Relaxed point defects in Zn2GaO2N (Cmc21)

Each is one defect in a periodic cell, named by the atoms that it adds and removes. Nearby atoms may have rearranged, and its site needn't be the most stable one. Unless it was free, the lattice is the bulk crystal's, which may come from another functional.

Ga in place of one O atom (Ga13N12O23Zn24, charge -1, atomic moments summing to 1.4 μB), loosely relaxed in r2SCAN+rVV10:
72
Lattice="-9.5863 0 0 -4.7932 -8.3554 0 0 0 10.391" pbc="T T T"
Zn -4.78 -6.438 0.024
Zn -7.927 -0.976 0.043
Zn -1.635 -0.971 0.035
Ga -4.82 -0.777 1.844
N -9.59 -3.785 1.908
N -6.407 -3.795 1.888
N -3.186 -3.77 1.89
O -11.178 -6.387 2.025
O -7.968 -6.375 2.012
O -4.787 -6.414 2.033
O -8.073 -0.91 2.01
O -1.532 -0.909 2.005
Zn -12.753 -7.422 2.603
Zn -6.406 -7.423 2.603
Ga -11.195 -4.576 2.576
Ga -7.991 -4.573 2.58
Ga -4.79 -4.558 2.574
Zn -9.597 -1.954 2.598
Zn -6.574 -2.002 2.706
Zn -3.037 -1.974 2.71
Zn -9.556 -7.157 2.958
N -11.183 -4.564 4.491
N -7.993 -4.569 4.494
N -4.793 -4.568 4.492
O -12.804 -7.451 4.586
O -6.364 -7.449 4.585
O -9.586 -1.946 4.606
O -6.472 -1.961 4.707
O -3.113 -1.956 4.709
O -9.586 -7.318 4.917
Zn -4.795 -0.93 5.015
Zn -11.286 -6.386 5.225
Zn -7.881 -6.391 5.232
Zn -4.788 -6.422 5.182
Ga -9.588 -3.779 5.206
Ga -6.391 -3.802 5.207
Ga -3.194 -3.798 5.207
Zn -8.036 -0.909 5.252
Zn -1.546 -0.906 5.253
N -9.588 -3.815 7.118
N -6.394 -3.849 7.099
N -3.198 -3.846 7.101
O -4.8 -0.953 7.08
O -4.795 -6.463 7.202
O -11.264 -6.432 7.205
O -7.917 -6.433 7.209
O -8.032 -0.899 7.205
O -1.559 -0.895 7.207
Zn -9.592 -7.419 7.555
Zn -6.417 -1.952 7.619
Zn -3.18 -1.947 7.608
Ga -11.189 -4.62 7.819
Ga -7.988 -4.618 7.818
Ga -4.795 -4.625 7.795
Zn -9.59 -1.957 7.813
Zn -12.801 -7.441 7.893
Zn -6.377 -7.437 7.896
O -9.577 -7.379 9.511
O -6.469 -1.999 9.6
O -3.101 -1.99 9.592
N -11.179 -4.613 9.724
N -7.994 -4.607 9.721
N -4.788 -4.59 9.707
O -9.579 -1.934 9.812
O -12.776 -7.468 9.853
O -6.381 -7.461 9.857
Zn -4.78 -0.949 9.977
Zn -11.11 -6.5 10.382
Zn -8.045 -6.492 10.37
Ga -9.586 -3.776 10.384
Ga -6.393 -3.757 10.356
Ga -3.186 -3.747 10.36

Ga in place of one O atom (Ga13N12O23Zn24, charge -3), loosely relaxed in r2SCAN+rVV10:
72
Lattice="-9.5863 0 0 -4.7932 -8.3554 0 0 0 10.391" pbc="T T T"
Zn -11.082 -6.543 0.021
Zn -8.083 -6.541 0.013
Ga -9.589 -3.786 0.002
Zn -4.782 -6.466 0.051
Zn -7.914 -0.993 0.053
Zn -1.66 -0.984 0.053
N -9.598 -3.785 1.915
N -6.404 -3.799 1.875
N -3.187 -3.785 1.878
O -11.199 -6.352 2.031
O -7.908 -6.3 2.004
O -8.148 -0.922 1.991
O -1.452 -0.91 1.997
Ga -4.813 -0.637 1.969
O -4.778 -6.419 2.051
Zn -12.715 -7.457 2.595
Zn -6.434 -7.438 2.594
Ga -11.207 -4.572 2.58
Ga -4.797 -4.552 2.567
Ga -7.976 -4.538 2.58
Zn -6.528 -1.942 2.603
Zn -3.047 -1.933 2.593
Zn -9.594 -1.979 2.651
Zn -9.512 -7.067 3.037
N -11.192 -4.551 4.499
N -7.996 -4.56 4.499
N -4.8 -4.56 4.492
O -12.809 -7.451 4.596
O -6.356 -7.448 4.596
O -6.503 -1.979 4.706
O -3.111 -1.965 4.663
O -9.597 -1.948 4.655
Zn -4.815 -0.891 4.791
O -9.581 -7.262 5.069
Zn -11.302 -6.375 5.225
Zn -7.856 -6.376 5.24
Zn -4.786 -6.416 5.167
Ga -9.593 -3.788 5.213
Ga -6.397 -3.782 5.206
Ga -3.204 -3.773 5.195
Zn -8.023 -0.911 5.248
Zn -1.584 -0.91 5.244
O -4.797 -0.983 6.975
N -6.398 -3.853 7.106
N -9.59 -3.826 7.122
N -3.199 -3.849 7.096
O -4.796 -6.463 7.193
O -11.283 -6.427 7.212
O -7.899 -6.427 7.222
O -8.029 -0.908 7.211
O -1.565 -0.903 7.206
Zn -9.594 -7.458 7.495
Zn -6.382 -1.939 7.609
Zn -3.21 -1.938 7.601
Ga -11.193 -4.626 7.829
Ga -7.991 -4.625 7.835
Ga -4.796 -4.63 7.796
Zn -9.594 -1.962 7.811
Zn -12.805 -7.447 7.897
Zn -6.373 -7.444 7.899
O -9.584 -7.428 9.461
O -6.438 -2.008 9.596
O -3.114 -2.021 9.581
N -11.176 -4.638 9.73
N -8 -4.63 9.732
N -4.794 -4.619 9.704
O -12.776 -7.48 9.848
O -9.583 -1.95 9.802
O -6.386 -7.472 9.85
Zn -4.759 -0.96 10.124
Ga -6.395 -3.775 10.358
Ga -3.19 -3.78 10.356

Ga in place of one O atom (Ga13N12O23Zn24, charge +2, atomic moments summing to 0.7 μB), loosely relaxed in r2SCAN+rVV10:
72
Lattice="-9.5863 0 0 -4.7932 -8.3554 0 0 0 10.391" pbc="T T T"
Zn -8.002 -6.423 0.032
Zn -8.035 -0.924 0.037
Zn -1.581 -0.92 0.047
Ga -10.364 -8.155 1.369
O -11.24 -6.495 1.872
N -9.592 -3.804 1.88
N -6.402 -3.736 1.893
N -3.187 -3.728 1.904
O -4.767 -6.365 1.958
O -8.053 -0.876 2.032
O -1.59 -0.884 2.017
O -7.957 -6.452 2.059
Ga -11.172 -4.633 2.546
Zn -6.262 -7.388 2.613
Ga -8.003 -4.598 2.585
Ga -4.794 -4.54 2.569
Zn -9.625 -1.967 2.575
Zn -6.507 -1.943 2.635
Zn -12.847 -7.376 2.68
Zn -3.14 -1.914 2.651
Zn -8.835 -7.832 3.167
N -11.181 -4.612 4.458
N -7.992 -4.573 4.489
N -4.801 -4.578 4.471
O -12.79 -7.438 4.62
O -6.417 -7.446 4.585
O -9.603 -1.937 4.573
O -6.371 -1.903 4.612
O -3.201 -1.93 4.671
O -9.52 -7.498 4.909
Zn -11.177 -6.445 5.166
Zn -4.808 -6.419 5.183
Ga -9.595 -3.774 5.161
Ga -6.391 -3.778 5.159
Ga -3.192 -3.815 5.156
Zn -8.024 -0.936 5.181
Zn -1.568 -0.923 5.233
Zn -7.912 -6.353 5.306
Zn -4.799 -1.031 5.432
N -9.596 -3.784 7.074
N -6.415 -3.816 7.063
N -3.217 -3.808 7.06
O -8.044 -0.891 7.14
O -11.223 -6.431 7.215
O -4.837 -6.419 7.188
O -1.581 -0.875 7.195
O -7.99 -6.442 7.285
O -4.818 -0.928 7.451
Ga -11.198 -4.572 7.739
Zn -6.562 -1.991 7.678
Zn -3.074 -1.986 7.698
Zn -12.844 -7.425 7.766
Zn -9.621 -7.342 7.768
Ga -8.01 -4.587 7.791
Ga -4.813 -4.582 7.768
Zn -9.603 -1.936 7.776
Zn -6.382 -7.422 7.883
N -11.207 -4.491 9.648
Zn -4.821 -1.073 9.614
O -12.86 -7.462 9.743
N -8.015 -4.599 9.702
N -4.801 -4.528 9.684
O -6.511 -1.964 9.708
O -6.429 -7.436 9.845
O -9.599 -1.918 9.787
O -3.138 -1.91 9.751
O -9.681 -7.474 9.966
Zn -11.391 -6.299 10.201
Zn -4.832 -6.392 10.34
Ga -9.595 -3.754 10.363
Ga -6.422 -3.77 10.365
Ga -3.21 -3.716 10.379

Ga in place of one O atom (Ga13N12O23Zn24, charge +4, atomic moments summing to 0.6 μB), loosely relaxed in r2SCAN+rVV10:
72
Lattice="-9.5863 0 0 -4.7932 -8.3554 0 0 0 10.391" pbc="T T T"
Ga -9.55 -3.789 0.04
Zn -4.733 -0.932 0.05
Zn -7.997 -0.927 0.051
Zn -1.531 -0.897 0.084
Ga -6.801 -5.823 0.9
N -6.426 -3.995 1.821
N -9.599 -3.777 1.941
N -3.191 -3.796 1.906
O -11.194 -6.444 1.997
O -7.997 -0.957 2.01
O -4.806 -0.956 2.006
O -1.587 -0.869 2.058
O -7.937 -6.429 2.236
Zn -9.619 -7.468 2.621
Ga -11.185 -4.599 2.618
Zn -9.614 -1.931 2.64
Zn -6.402 -1.949 2.563
Zn -3.177 -1.932 2.593
Zn -12.617 -7.544 2.691
Ga -4.749 -4.477 2.661
Ga -8.111 -4.513 2.787
Zn -6.469 -7.594 2.993
N -11.164 -4.557 4.518
N -4.786 -4.551 4.528
O -6.396 -1.958 4.537
O -12.797 -7.467 4.594
O -9.601 -7.465 4.594
N -7.997 -4.554 4.635
O -9.584 -1.921 4.635
O -3.164 -1.927 4.58
O -6.401 -7.447 4.894
Zn -11.195 -6.412 5.14
Zn -8.082 -6.417 5.222
Zn -4.728 -6.396 5.19
Ga -6.383 -3.744 5.233
Ga -3.156 -3.744 5.216
Zn -7.974 -0.963 5.236
Zn -4.782 -0.977 5.153
Ga -9.608 -3.731 5.276
Zn -1.593 -1.035 5.332
O -11.238 -6.377 7.14
N -6.361 -3.759 7.137
N -3.15 -3.737 7.116
O -4.756 -0.976 7.114
O -4.745 -6.373 7.24
N -9.566 -3.756 7.181
O -7.985 -0.901 7.192
O -8.037 -6.443 7.34
O -1.569 -0.909 7.305
Zn -6.329 -7.402 7.441
Zn -9.81 -7.54 7.612
Zn -6.382 -1.878 7.724
Zn -12.753 -7.437 7.778
Ga -11.167 -4.573 7.806
Ga -7.958 -4.52 7.768
Ga -4.737 -4.519 7.754
Zn -3.181 -1.906 7.829
Zn -9.555 -1.907 7.851
Zn -8.168 -6.642 9.407
O -9.755 -7.558 9.64
N -11.136 -4.581 9.72
N -4.736 -4.487 9.69
O -12.735 -7.48 9.774
N -7.877 -4.673 9.803
O -3.125 -1.872 9.842
O -6.381 -1.824 9.76
O -9.557 -1.946 9.86
Zn -4.601 -6.37 10.049
O -6.398 -7.283 10.051
Ga -6.3 -3.569 10.25
Zn -11.167 -6.422 10.376
Ga -3.11 -3.712 10.389

Ga in place of one O atom (Ga13N12O23Zn24, charge -2, atomic moments summing to 0.7 μB), loosely relaxed in r2SCAN+rVV10:
72
Lattice="-9.5863 0 0 -4.7932 -8.3554 0 0 0 10.391" pbc="T T T"
Zn -4.78 -6.454 0.04
Ga -9.583 -3.778 0
Zn -7.916 -0.979 0.042
Zn -1.636 -0.983 0.035
N -9.586 -3.779 1.914
N -6.404 -3.81 1.888
N -3.188 -3.798 1.874
Ga -4.857 -0.702 1.937
O -7.981 -6.379 2.024
O -4.796 -6.431 2.045
O -11.216 -6.34 2
O -8.093 -0.922 2.002
O -1.528 -0.919 1.998
Zn -12.729 -7.436 2.596
Zn -6.425 -7.436 2.601
Ga -11.2 -4.56 2.576
Ga -7.99 -4.581 2.58
Ga -4.786 -4.572 2.572
Zn -9.608 -1.954 2.617
Zn -3.097 -1.971 2.615
Zn -6.591 -2.013 2.683
Zn -9.629 -7.101 3.028
N -11.178 -4.552 4.494
N -7.984 -4.557 4.497
N -4.79 -4.565 4.492
O -12.804 -7.449 4.591
O -6.361 -7.449 4.586
O -9.583 -1.941 4.622
O -6.48 -1.964 4.693
O -3.109 -1.953 4.658
Zn -4.795 -0.895 4.893
O -9.573 -7.268 5.026
Zn -11.302 -6.371 5.235
Zn -7.854 -6.372 5.243
Zn -4.787 -6.421 5.176
Ga -9.581 -3.775 5.209
Ga -6.383 -3.785 5.211
Ga -3.193 -3.773 5.191
Zn -1.565 -0.912 5.241
Zn -8.026 -0.906 5.255
O -4.794 -0.968 7.012
N -9.58 -3.818 7.12
N -6.39 -3.839 7.107
N -3.195 -3.843 7.089
O -4.796 -6.462 7.196
O -11.27 -6.428 7.215
O -7.901 -6.424 7.224
O -8.019 -0.907 7.212
O -1.558 -0.896 7.202
Zn -9.587 -7.443 7.52
Zn -6.383 -1.936 7.634
Zn -3.195 -1.938 7.597
Ga -11.188 -4.617 7.815
Ga -7.982 -4.616 7.829
Ga -4.79 -4.627 7.79
Zn -9.588 -1.955 7.806
Zn -12.803 -7.443 7.892
Zn -6.372 -7.44 7.901
O -9.566 -7.423 9.489
O -6.435 -2.001 9.621
O -3.1 -2.011 9.583
N -11.165 -4.624 9.716
N -7.991 -4.613 9.732
N -4.786 -4.609 9.701
O -12.779 -7.473 9.845
O -9.571 -1.94 9.804
O -6.388 -7.467 9.861
Zn -4.746 -0.968 10.08
Zn -11.089 -6.527 10.381
Zn -8.064 -6.509 10.382
Ga -6.384 -3.769 10.361
Ga -3.179 -3.775 10.353

Ga in place of one N atom (Ga13N11O24Zn24, charge +2), loosely relaxed in r2SCAN+rVV10:
72
Lattice="-9.5863 0 0 -4.7932 -8.3554 0 0 0 10.391" pbc="T T T"
Ga -6.405 -3.765 0.003
Ga -3.179 -3.769 0.001
Zn -4.784 -0.96 0.032
Zn -8.008 -0.922 0.016
Zn -1.568 -0.917 0.025
Ga -9.549 -3.428 1.447
N -6.461 -3.853 1.929
N -3.127 -3.851 1.931
O -11.141 -6.505 2.007
O -8.025 -6.515 2.009
O -4.787 -6.45 1.999
O -4.799 -1.004 2
O -7.964 -0.909 2.018
O -1.652 -0.875 2.013
Zn -12.766 -7.396 2.599
Zn -6.402 -7.375 2.618
Ga -4.799 -4.635 2.598
Zn -6.386 -1.989 2.583
Zn -3.201 -1.98 2.575
Zn -9.58 -7.549 2.654
Ga -11.236 -4.78 2.744
Ga -7.962 -4.784 2.749
Zn -9.614 -1.389 2.853
N -4.79 -4.614 4.499
O -12.787 -7.453 4.562
O -9.577 -7.511 4.62
O -6.37 -7.453 4.579
N -11.17 -4.611 4.615
N -7.985 -4.628 4.628
O -6.36 -1.976 4.578
O -3.207 -1.972 4.573
O -9.578 -1.923 4.703
Zn -11.167 -6.517 5.206
Zn -7.988 -6.522 5.231
Zn -4.783 -6.457 5.225
Ga -6.357 -3.785 5.21
Ga -3.225 -3.78 5.201
Zn -7.862 -0.911 5.198
Zn -1.705 -0.913 5.203
Ga -9.572 -3.781 5.264
Zn -4.783 -0.992 5.267
N -6.369 -3.791 7.114
N -3.228 -3.79 7.101
O -7.888 -0.865 7.131
O -1.707 -0.86 7.135
O -11.181 -6.494 7.199
O -8.004 -6.484 7.226
O -4.795 -6.457 7.236
N -9.596 -3.761 7.244
O -4.795 -0.948 7.223
Zn -9.592 -1.711 7.428
Ga -11.278 -4.686 7.702
Ga -7.914 -4.674 7.717
Ga -4.796 -4.613 7.818
Zn -6.387 -1.947 7.816
Zn -3.205 -1.95 7.816
Zn -9.595 -7.481 7.86
Zn -12.789 -7.439 7.891
Zn -6.392 -7.435 7.892
O -9.588 -1.607 9.422
Ga -9.612 -3.499 9.455
N -11.192 -4.57 9.647
N -4.795 -4.559 9.732
N -8.007 -4.547 9.674
O -9.583 -7.474 9.82
O -6.421 -7.405 9.847
O -6.41 -1.931 9.83
O -3.164 -1.935 9.827
O -12.75 -7.411 9.851
Zn -11.131 -6.409 10.368
Zn -8.034 -6.403 10.377
Zn -4.792 -6.427 10.368

Ga in place of one N atom (Ga13N11O24Zn24, charge +4), loosely relaxed in r2SCAN+rVV10:
72
Lattice="-9.5863 0 0 -4.7932 -8.3554 0 0 0 10.391" pbc="T T T"
Zn -4.785 -0.962 0.018
Ga -9.587 -2.428 1.791
O -11.105 -6.374 1.949
N -6.4 -3.777 1.863
N -3.194 -3.777 1.868
O -4.797 -6.478 1.98
O -8.072 -6.376 1.954
O -4.79 -0.921 1.99
O -8.172 -1.051 2.082
O -1.406 -1.053 2.085
Zn -12.689 -7.355 2.446
Zn -6.49 -7.357 2.451
Zn -9.59 -7.462 2.636
Ga -11.259 -4.597 2.615
Ga -7.913 -4.602 2.619
Ga -4.798 -4.626 2.552
Zn -6.381 -1.929 2.581
Zn -3.199 -1.928 2.583
Zn -9.586 -0.533 3.588
N -4.793 -4.632 4.448
O -12.872 -7.607 4.46
O -6.3 -7.61 4.464
N -11.173 -4.61 4.497
N -7.999 -4.615 4.5
O -9.586 -7.499 4.584
O -6.365 -1.966 4.566
O -3.209 -1.964 4.568
O -9.581 -1.891 4.984
Zn -11.206 -6.511 5.102
Zn -7.961 -6.516 5.104
Ga -6.361 -3.794 5.149
Ga -3.224 -3.793 5.147
Zn -4.79 -6.441 5.191
Ga -9.584 -3.806 5.212
Zn -4.787 -0.978 5.234
Zn -7.758 -0.966 5.431
Zn -1.816 -0.969 5.437
N -6.373 -3.817 7.045
N -3.22 -3.815 7.042
O -11.222 -6.532 7.103
O -7.963 -6.535 7.107
O -4.8 -6.489 7.179
N -9.588 -3.876 7.198
O -4.794 -0.968 7.185
Zn -9.586 -1.932 7.427
O -7.954 -0.935 7.353
O -1.632 -0.934 7.36
Ga -11.282 -4.718 7.659
Ga -7.897 -4.722 7.662
Ga -4.796 -4.635 7.745
Zn -9.596 -7.48 7.755
Zn -6.342 -2.003 7.805
Zn -3.248 -2.003 7.805
Zn -12.802 -7.426 7.884
Zn -6.385 -7.426 7.889
N -11.247 -4.644 9.599
N -7.929 -4.645 9.606
Ga -9.589 -3.845 9.631
O -9.585 -7.501 9.732
N -4.791 -4.596 9.659
O -6.383 -1.963 9.808
O -3.19 -1.962 9.807
O -12.781 -7.464 9.865
O -6.392 -7.46 9.869
O -9.584 -2.067 10.25
Zn -11.132 -6.465 10.306
Zn -8.041 -6.465 10.314
Zn -4.791 -6.423 10.349
Ga -6.377 -3.799 10.341
Ga -3.206 -3.797 10.345
Zn -7.914 -0.937 10.342
Zn -1.662 -0.932 10.346

Ga in place of one N atom (Ga13N11O24Zn24, charge +6), loosely relaxed in r2SCAN+rVV10:
72
Lattice="-9.5863 0 0 -4.7932 -8.3554 0 0 0 10.391" pbc="T T T"
Zn -4.792 -6.453 0.024
Ga -6.384 -3.782 0.038
Ga -3.198 -3.776 0.038
Zn -7.963 -1.008 0.067
Zn -1.614 -1.007 0.076
Zn -4.789 -0.95 0.089
Ga -9.582 -5.728 0.707
N -6.399 -3.742 1.945
N -3.187 -3.738 1.943
O -4.799 -6.4 2.024
O -10.956 -6.263 1.998
O -8.233 -6.257 2.007
O -7.957 -0.877 2.018
O -4.797 -0.853 2.039
O -1.64 -0.872 2.025
Zn -12.743 -7.367 2.555
Zn -6.448 -7.359 2.552
Ga -4.792 -4.556 2.632
Zn -6.36 -1.889 2.643
Zn -3.241 -1.888 2.647
Zn -9.591 -1.433 2.796
Zn -9.604 -7.532 2.925
Ga -11.505 -4.683 2.86
Ga -7.669 -4.68 2.864
O -12.743 -7.397 4.515
O -6.423 -7.395 4.515
N -4.788 -4.535 4.527
O -6.352 -1.92 4.624
O -3.214 -1.917 4.628
N -11.177 -4.559 4.662
N -7.992 -4.557 4.665
O -9.578 -1.902 4.656
O -9.585 -7.449 4.827
Zn -4.788 -6.413 5.094
Zn -7.901 -0.876 5.168
Zn -1.662 -0.874 5.167
Zn -11.205 -6.459 5.292
Zn -7.963 -6.46 5.287
Ga -9.585 -3.697 5.279
Ga -6.332 -3.705 5.279
Ga -3.244 -3.702 5.279
Zn -4.783 -0.981 5.36
O -4.796 -6.392 7.104
O -7.922 -0.943 7.113
O -1.665 -0.941 7.113
N -6.37 -3.777 7.179
N -3.221 -3.774 7.179
O -11.219 -6.485 7.349
O -7.962 -6.491 7.345
N -9.587 -3.769 7.299
O -4.794 -0.958 7.321
Zn -9.588 -1.735 7.584
Zn -12.933 -7.508 7.692
Zn -6.246 -7.507 7.686
Ga -11.263 -4.639 7.701
Ga -7.912 -4.643 7.699
Zn -9.594 -7.495 7.758
Ga -4.794 -4.617 7.837
Zn -6.399 -1.932 7.858
Zn -3.192 -1.93 7.858
Ga -9.583 -3.579 9.486
O -12.962 -7.606 9.694
O -6.203 -7.611 9.692
Zn -11.478 -6.579 9.747
Zn -7.694 -6.589 9.721
O -9.587 -1.817 9.708
N -11.1 -4.664 9.832
N -8.07 -4.671 9.833
N -4.791 -4.614 9.753
O -9.585 -7.316 9.934
O -6.38 -1.964 9.859
O -3.198 -1.957 9.86

Ga in place of one N atom (Ga13N11O24Zn24, charge -2), loosely relaxed in r2SCAN+rVV10:
72
Lattice="-9.5863 0 0 -4.7932 -8.3554 0 0 0 10.391" pbc="T T T"
Zn -8.059 -1.02 0.091
Zn -4.766 -0.99 0.065
Zn -1.476 -1.032 0.095
Ga -9.645 -3.274 1.845
N -6.339 -3.819 1.871
N -3.289 -3.837 1.876
O -11.167 -6.43 1.995
O -8.04 -6.4 1.986
O -4.819 -6.444 2.005
O -4.765 -0.944 2.024
O -7.8 -0.692 2.016
O -1.708 -0.722 2.029
Zn -6.41 -1.957 2.519
Zn -3.123 -1.976 2.52
Zn -9.595 -7.449 2.602
Ga -11.256 -4.587 2.616
Ga -7.954 -4.557 2.591
Ga -4.815 -4.615 2.584
Zn -12.763 -7.273 2.655
Zn -6.466 -7.294 2.657
Zn -9.517 -1.334 2.912
N -7.962 -4.626 4.531
N -4.806 -4.619 4.496
O -12.806 -7.453 4.619
O -9.595 -7.505 4.593
O -6.393 -7.444 4.624
N -11.241 -4.644 4.562
O -6.36 -1.959 4.566
O -3.209 -1.966 4.568
O -9.578 -1.823 4.897
Ga -9.601 -3.766 5.07
Zn -11.174 -6.484 5.186
Zn -8.02 -6.468 5.175
Zn -4.804 -6.452 5.229
Ga -6.382 -3.785 5.168
Ga -3.226 -3.789 5.177
Zn -4.779 -0.981 5.234
Zn -1.703 -0.918 5.244
Zn -7.863 -0.92 5.258
N -9.594 -3.847 7.009
N -6.373 -3.792 7.069
N -3.228 -3.796 7.079
O -11.19 -6.515 7.18
O -8 -6.512 7.173
O -4.801 -6.473 7.231
O -7.911 -0.894 7.197
O -4.791 -0.948 7.206
O -1.673 -0.901 7.19
Zn -9.588 -1.927 7.525
Ga -11.203 -4.646 7.668
Ga -7.98 -4.646 7.659
Ga -4.802 -4.618 7.786
Zn -6.39 -1.964 7.82
Zn -3.196 -1.966 7.821
Zn -9.593 -7.467 7.855
Zn -6.407 -7.454 7.89
Zn -12.786 -7.449 7.898
N -7.938 -4.657 9.542
O -9.558 -1.833 9.473
N -11.209 -4.648 9.553
N -4.788 -4.612 9.683
O -12.772 -7.487 9.846
O -9.584 -7.501 9.816
O -6.393 -7.503 9.838
O -6.388 -1.956 9.817
O -3.158 -1.962 9.817
Ga -9.561 -3.749 10.078
Zn -4.796 -6.469 10.373
Zn -11.166 -6.435 10.382
Zn -7.992 -6.446 10.375
Ga -6.409 -3.818 10.356
Ga -3.16 -3.824 10.364

Ga in place of one N atom (Ga13N11O24Zn24, charge +3, atomic moments summing to 0.7 μB), loosely relaxed in r2SCAN+rVV10:
72
Lattice="-9.5863 0 0 -4.7932 -8.3554 0 0 0 10.391" pbc="T T T"
Zn -4.787 -0.937 0.034
Zn -1.603 -0.906 0.02
Ga -9.483 -3.537 1.408
N -6.423 -3.823 1.911
N -3.17 -3.813 1.906
O -11.149 -6.47 2.012
O -8.006 -6.492 2.017
O -4.789 -6.456 2.002
O -7.998 -0.958 1.999
O -4.803 -0.959 2.001
O -1.617 -0.926 2.006
Zn -12.772 -7.433 2.58
Zn -6.39 -7.42 2.614
Ga -4.796 -4.636 2.593
Zn -6.373 -1.961 2.591
Zn -3.219 -1.95 2.583
Zn -9.578 -7.509 2.67
Ga -11.362 -4.766 2.741
Ga -7.818 -4.794 2.771
Zn -9.61 -1.439 2.897
O -12.783 -7.462 4.544
N -4.79 -4.608 4.494
O -9.575 -7.489 4.624
O -6.373 -7.461 4.576
N -11.168 -4.598 4.587
N -7.983 -4.619 4.622
O -6.368 -1.962 4.582
O -3.201 -1.957 4.576
O -9.578 -1.921 4.743
Zn -11.175 -6.511 5.194
Zn -7.98 -6.521 5.237
Zn -4.778 -6.46 5.203
Ga -6.35 -3.767 5.214
Ga -3.229 -3.763 5.195
Zn -7.865 -0.902 5.236
Zn -1.704 -0.908 5.242
Ga -9.573 -3.776 5.26
Zn -4.784 -0.973 5.254
N -6.371 -3.786 7.114
N -3.231 -3.783 7.091
O -11.188 -6.497 7.188
O -8 -6.484 7.232
O -4.797 -6.458 7.215
N -9.596 -3.776 7.248
O -7.906 -0.872 7.173
O -4.796 -0.938 7.209
O -1.691 -0.866 7.178
Zn -9.593 -1.713 7.483
Ga -11.3 -4.7 7.686
Ga -7.897 -4.684 7.715
Ga -4.798 -4.62 7.797
Zn -6.375 -1.939 7.81
Zn -3.219 -1.943 7.808
Zn -9.599 -7.478 7.857
Zn -12.797 -7.429 7.888
Zn -6.385 -7.425 7.894
Ga -9.626 -3.568 9.355
O -9.594 -1.71 9.551
N -11.205 -4.57 9.652
N -4.799 -4.566 9.711
N -8.015 -4.536 9.708
O -9.585 -7.453 9.818
O -12.758 -7.41 9.849
O -6.398 -1.923 9.821
O -3.18 -1.926 9.817
O -6.418 -7.405 9.852
Zn -11.142 -6.411 10.366
Zn -8.03 -6.409 10.378
Zn -4.792 -6.423 10.374
Ga -3.2 -3.754 10.367
Ga -6.386 -3.749 10.375
Zn -7.981 -0.912 10.39

Ga in place of one N atom (Ga13N11O24Zn24, charge +1, atomic moments summing to 0.7 μB), loosely relaxed in r2SCAN+rVV10:
72
Lattice="-9.5863 0 0 -4.7932 -8.3554 0 0 0 10.391" pbc="T T T"
Zn -8.015 -0.952 0.019
Zn -4.771 -0.974 0.029
Zn -1.528 -0.951 0.024
Ga -9.698 -3.309 1.749
N -6.443 -3.838 1.89
N -3.131 -3.838 1.898
O -11.162 -6.506 1.997
O -8.054 -6.482 1.974
O -4.783 -6.421 1.997
O -4.818 -1.001 1.998
O -8.007 -0.901 2.023
O -1.723 -0.752 1.994
Zn -3.183 -1.959 2.549
Zn -9.584 -7.538 2.63
Zn -12.781 -7.403 2.603
Zn -6.424 -7.29 2.622
Ga -4.8 -4.597 2.58
Zn -6.424 -1.975 2.562
Ga -7.983 -4.737 2.663
Ga -11.301 -4.805 2.771
Zn -9.699 -1.299 2.927
N -4.785 -4.601 4.482
O -12.785 -7.464 4.567
O -9.576 -7.51 4.598
O -6.363 -7.452 4.579
N -11.203 -4.65 4.623
N -7.969 -4.621 4.552
O -6.372 -1.959 4.564
O -3.195 -1.967 4.561
O -9.586 -1.876 4.772
Zn -11.163 -6.535 5.24
Zn -7.991 -6.495 5.194
Zn -4.774 -6.448 5.212
Ga -9.578 -3.785 5.179
Ga -6.362 -3.779 5.179
Ga -3.222 -3.774 5.209
Zn -4.78 -0.991 5.246
Zn -7.876 -0.918 5.25
Zn -1.712 -0.904 5.258
N -9.578 -3.803 7.091
N -6.36 -3.787 7.077
N -3.205 -3.789 7.102
O -11.177 -6.49 7.216
O -7.987 -6.485 7.18
O -4.784 -6.452 7.218
O -7.912 -0.875 7.178
O -4.785 -0.944 7.206
O -1.665 -0.877 7.181
Zn -9.583 -1.858 7.515
Ga -11.2 -4.641 7.702
Ga -7.947 -4.642 7.68
Zn -9.576 -7.469 7.844
Ga -4.788 -4.607 7.793
Zn -6.385 -1.948 7.801
Zn -3.192 -1.947 7.814
Zn -12.786 -7.434 7.897
Zn -6.384 -7.427 7.878
O -9.562 -1.737 9.472
N -11.171 -4.601 9.615
N -7.95 -4.602 9.585
N -4.777 -4.57 9.708
O -9.572 -7.49 9.81
O -6.391 -7.438 9.833
O -6.398 -1.938 9.818
O -3.154 -1.945 9.823
O -12.754 -7.439 9.86
Ga -9.547 -3.615 9.899
Zn -8.007 -6.422 10.346
Zn -11.132 -6.423 10.35
Zn -4.787 -6.432 10.36
Ga -6.401 -3.786 10.351
Ga -3.151 -3.791 10.351
